Relaxed crystal structures

Ca3Mn2Si4O14 (C2/c), relaxed in r2SCAN+U:
{"group": "C2/c", "cell": {"a": 16.909, "b": 7.645, "c": 10.041, "beta": 123.01}, "sites": [["Ca", "4e", 0, 0.342, 0.25], ["Ca", "8f", 0.1971, 0.0331, 0.459], ["Mn", "4a", 0, 0, 0], ["Mn", "4e", 0, 0.786, 0.25], ["Si", "8f", 0.1265, 0.3414, 0.6452], ["Si", "8f", 0.1774, 0.2878, 0.1577], ["O", "8f", 0.0519, 0.4045, 0.6873], ["O", "8f", 0.0659, 0.0385, 0.7177], ["O", "8f", 0.0873, 0.2089, 0.4974], ["O", "8f", 0.1028, 0.1608, 0.0175], ["O", "8f", 0.1666, 0.4903, 0.0924], ["O", "8f", 0.1821, 0.289, 0.321], ["O", "8f", 0.2207, 0.2739, 0.8156]]}

MnSiO3 (P-1), relaxed in r2SCAN+U:
{"group": "P-1", "cell": {"a": 7.641, "b": 11.86, "c": 6.706, "alpha": 92.3, "beta": 94.4, "gamma": 105.6}, "sites": [["Mn", "2i", 0.8771, 0.8533, 0.9715], ["Mn", "2i", 0.684, 0.5545, 0.8704], ["Mn", "2i", 0.4911, 0.2708, 0.8149], ["Mn", "2i", 0.3013, 0.9722, 0.7996], ["Mn", "2i", 0.0343, 0.7075, 0.6536], ["Si", "2i", 0.2236, 0.1226, 0.4967], ["Si", "2i", 0.2596, 0.4665, 0.6372], ["Si", "2i", 0.4514, 0.7338, 0.7011], ["Si", "2i", 0.7455, 0.0909, 0.7544], ["Si", "2i", 0.924, 0.3462, 0.8493], ["O", "2i", 0.956, 0.6813, 0.9574], ["O", "2i", 0.5947, 0.731, 0.89], ["O", "2i", 0.7485, 0.3893, 0.8937], ["O", "2i", 0.4005, 0.4343, 0.8046], ["O", "2i", 0.5489, 0.0968, 0.8142], ["O", "2i", 0.2018, 0.1296, 0.7336], ["O", "2i", 0.3039, 0.8049, 0.7397], ["O", "2i", 0.9304, 0.8565, 0.661], ["O", "2i", 0.2587, 0.9927, 0.4481], ["O", "2i", 0.77, 0.6003, 0.5804], ["O", "2i", 0.8456, 0.0413, 0.9413], ["O", "2i", 0.5735, 0.7839, 0.516], ["O", "2i", 0.3237, 0.6068, 0.6103], ["O", "2i", 0.0551, 0.4411, 0.7176], ["O", "2i", 0.8602, 0.2235, 0.7016]]}

MnSiO3 (P21/c), relaxed in r2SCAN+U:
{"group": "P2_1/c", "cell": {"a": 9.895, "b": 9.234, "c": 5.318, "beta": 108.7}, "sites": [["Mn", "4e", 0.251, 0.649, 0.2345], ["Mn", "4e", 0.2519, 0.0122, 0.2315], ["Si", "4e", 0.0448, 0.3372, 0.2862], ["Si", "4e", 0.5505, 0.8347, 0.25], ["O", "4e", 0.8722, 0.3385, 0.1777], ["O", "4e", 0.1199, 0.4929, 0.3385], ["O", "4e", 0.1032, 0.2596, 0.5824], ["O", "4e", 0.3775, 0.8407, 0.1475], ["O", "4e", 0.6297, 0.9818, 0.3749], ["O", "4e", 0.6013, 0.7129, 0.4931]]}

NiMnSi2O6 (P21/c), relaxed in r2SCAN+U:
{"group": "P2_1/c", "cell": {"a": 9.724, "b": 8.882, "c": 5.248, "beta": 108.58}, "sites": [["Ni", "4e", 0.2509, 0.657, 0.2304], ["Mn", "4e", 0.2538, 0.0178, 0.2276], ["Si", "4e", 0.0421, 0.341, 0.2716], ["Si", "4e", 0.5499, 0.8376, 0.2339], ["O", "4e", 0.8665, 0.3368, 0.168], ["O", "4e", 0.1167, 0.5032, 0.3214], ["O", "4e", 0.1042, 0.2634, 0.5742], ["O", "4e", 0.3739, 0.8363, 0.1305], ["O", "4e", 0.6269, 0.9906, 0.3657], ["O", "4e", 0.6052, 0.7087, 0.4763]]}

Mn2Si2O5(TeO3) (Cm), relaxed in r2SCAN+U:
{"group": "Cm", "cell": {"a": 5.295, "b": 9.07, "c": 7.904, "beta": 101.48}, "sites": [["Mn", "4b", 0, 0.3262, 0], ["Te", "2a", 0.0694, 0, 0.255], ["Si", "4b", 0.6817, 0.1714, 0.6212], ["O", "2a", 0.7241, 0, 0.1359], ["O", "4b", 0.199, 0.1516, 0.1351], ["O", "4b", 0.7415, 0.1886, 0.826], ["O", "2a", 0.6498, 0, 0.5573], ["O", "4b", 0.4105, 0.255, 0.5361]]}

MnAs2O4 (P21/c), relaxed in r2SCAN+U:
{"group": "P2_1/c", "cell": {"a": 4.606, "b": 5.236, "c": 18.063, "beta": 89.05}, "sites": [["Mn", "4e", 0.243, 0.0134, 0.2515], ["As", "4e", 0.5092, 0.2926, 0.4054], ["As", "4e", 0.0117, 0.7163, 0.4085], ["O", "4e", 0.492, 0.2676, 0.3085], ["O", "4e", -0.0065, 0.7636, 0.312], ["O", "4e", 0.3868, 0.621, 0.4147], ["O", "4e", 0.8859, 0.3872, 0.4086]]}

MnSiAs2O6 (P-1), relaxed in r2SCAN+U:
{"group": "P-1", "cell": {"a": 9.161, "b": 5.257, "c": 25.802, "alpha": 86.32, "beta": 94.49, "gamma": 89.93}, "sites": [["Mn", "2i", 0.1702, -0.0417, 0.1766], ["Mn", "2i", 0.669, -0.0426, 0.1774], ["Mn", "2i", 0.4277, 0.4584, 0.1752], ["Mn", "2i", 0.9248, 0.4584, 0.1748], ["As", "2i", 0.3326, 0.2059, 0.285], ["As", "2i", 0.834, 0.205, 0.2854], ["As", "2i", 0.2644, 0.7719, 0.0667], ["As", "2i", 0.7634, 0.7722, 0.0665], ["As", "2i", 0.0848, 0.6261, 0.2865], ["As", "2i", 0.5847, 0.6227, 0.2881], ["As", "2i", 0.0119, 0.1953, 0.0644], ["As", "2i", 0.5116, 0.1962, 0.0643], ["Si", "2i", 0.3199, 0.0135, 0.4375], ["Si", "2i", 0.6522, 0.026, 0.4369], ["Si", "2i", 0.1526, 0.5138, 0.4376], ["Si", "2i", 0.8198, 0.5258, 0.4368], ["O", "2i", 0.3075, 0.1951, 0.2169], ["O", "2i", 0.8036, 0.2001, 0.2174], ["O", "2i", 0.2922, 0.7244, 0.1348], ["O", "2i", 0.7891, 0.7251, 0.1348], ["O", "2i", 0.0541, 0.6984, 0.2189], ["O", "2i", 0.5571, 0.6937, 0.2203], ["O", "2i", 0.0392, 0.2232, 0.1322], ["O", "2i", 0.5399, 0.2213, 0.1322], ["O", "2i", 0.2748, 0.5334, 0.2893], ["O", "2i", 0.7749, 0.5297, 0.2923], ["O", "2i", 0.3221, 0.1022, 0.0604], ["O", "2i", 0.8223, 0.1019, 0.0602], ["O", "2i", 0.0236, 0.2979, 0.286], ["O", "2i", 0.5232, 0.2947, 0.2875], ["O", "2i", 0.0742, 0.8664, 0.065], ["O", "2i", 0.5735, 0.8678, 0.0638], ["O", "2i", 0.4813, 0.0224, 0.4165], ["O", "2i", 0.9819, 0.5207, 0.4165], ["O", "2i", 0.2309, 0.2696, 0.4167], ["O", "2i", 0.7368, 0.7878, 0.4162], ["O", "2i", 0.2324, 0.7693, 0.4169], ["O", "2i", 0.726, 0.2879, 0.4161], ["O", "2i", 0.3341, -0.0063, 0.5003], ["O", "2i", 0.1659, 0.4941, 0.5004]]}

MnSb2SiO6 (P-1), relaxed in r2SCAN+U:
{"group": "P-1", "cell": {"a": 9.092, "b": 5.367, "c": 26.973, "alpha": 93.76, "beta": 96.08, "gamma": 89.94}, "sites": [["Mn", "2i", 0.1911, 0.0757, 0.1762], ["Mn", "2i", 0.6915, 0.0757, 0.1758], ["Mn", "2i", 0.4486, 0.5766, 0.1786], ["Mn", "2i", 0.9499, 0.577, 0.1781], ["Sb", "2i", 0.3654, 0.3683, 0.2886], ["Sb", "2i", 0.8654, 0.3663, 0.2878], ["Sb", "2i", 0.2775, 0.7914, 0.066], ["Sb", "2i", 0.7775, 0.7919, 0.0657], ["Sb", "2i", 0.1168, 0.8344, 0.2909], ["Sb", "2i", 0.6179, 0.8344, 0.2906], ["Sb", "2i", 0.0254, 0.2613, 0.0632], ["Sb", "2i", 0.5249, 0.2619, 0.0634], ["Si", "2i", 0.3128, -0.0211, 0.4396], ["Si", "2i", 0.6495, -0.0182, 0.4399], ["Si", "2i", 0.1491, 0.4789, 0.4396], ["Si", "2i", 0.8129, 0.4813, 0.44], ["O", "2i", 0.3326, 0.331, 0.2165], ["O", "2i", 0.8351, 0.3293, 0.2158], ["O", "2i", 0.3077, 0.8071, 0.1382], ["O", "2i", 0.8083, 0.807, 0.1379], ["O", "2i", 0.0823, 0.8476, 0.2191], ["O", "2i", 0.5817, 0.8498, 0.2188], ["O", "2i", 0.0586, 0.3194, 0.1352], ["O", "2i", 0.5574, 0.3199, 0.1355], ["O", "2i", 0.3308, 0.7336, 0.2927], ["O", "2i", 0.8312, 0.7317, 0.2918], ["O", "2i", 0.312, 0.1531, 0.0602], ["O", "2i", 0.8123, 0.1537, 0.0602], ["O", "2i", 0.0791, 0.4694, 0.2899], ["O", "2i", 0.5786, 0.4701, 0.2886], ["O", "2i", 0.0646, 0.897, 0.0639], ["O", "2i", 0.5647, 0.8978, 0.0642], ["O", "2i", 0.4752, -0.0249, 0.4206], ["O", "2i", 0.9747, 0.4757, 0.4202], ["O", "2i", 0.2238, 0.2214, 0.4201], ["O", "2i", 0.7247, 0.7246, 0.4203], ["O", "2i", 0.2261, 0.7212, 0.4199], ["O", "2i", 0.7252, 0.2251, 0.4204], ["O", "2i", 0.3294, -0.0018, 0.4999], ["O", "2i", 0.1692, 0.4989, 0.4998]]}

MnSb2O4 (Pbcn), relaxed in r2SCAN+U:
{"group": "Pbcn", "cell": {"a": 5.689, "b": 19.256, "c": 4.214}, "sites": [["Mn", "4c", 0, 0.2491, 0.25], ["Sb", "8d", 0.2299, 0.0934, 0.5005], ["O", "8d", 0.1226, 0.092, 0.0013], ["O", "8d", 0.2437, 0.3064, 0.9958]]}

MnSiAs2O6 (P21/c), relaxed in r2SCAN+U:
{"group": "P2_1/c", "cell": {"a": 4.768, "b": 5.213, "c": 25.22, "beta": 93.82}, "sites": [["Mn", "4e", 0.2489, 0.1711, 0.256], ["Si", "4e", 0.2633, 0.6544, 0.3248], ["As", "4e", 0.5236, 0.7506, 0.4407], ["As", "4e", 0.0261, 0.3531, 0.418], ["O", "4e", 0.457, 0.4901, 0.287], ["O", "4e", 0.0722, 0.8555, 0.2896], ["O", "4e", 0.4497, 0.8085, 0.3715], ["O", "4e", 0.0555, 0.442, 0.3509], ["O", "4e", 0.3774, 0.4289, 0.4426], ["O", "4e", 0.8812, 0.6513, 0.4408]]}
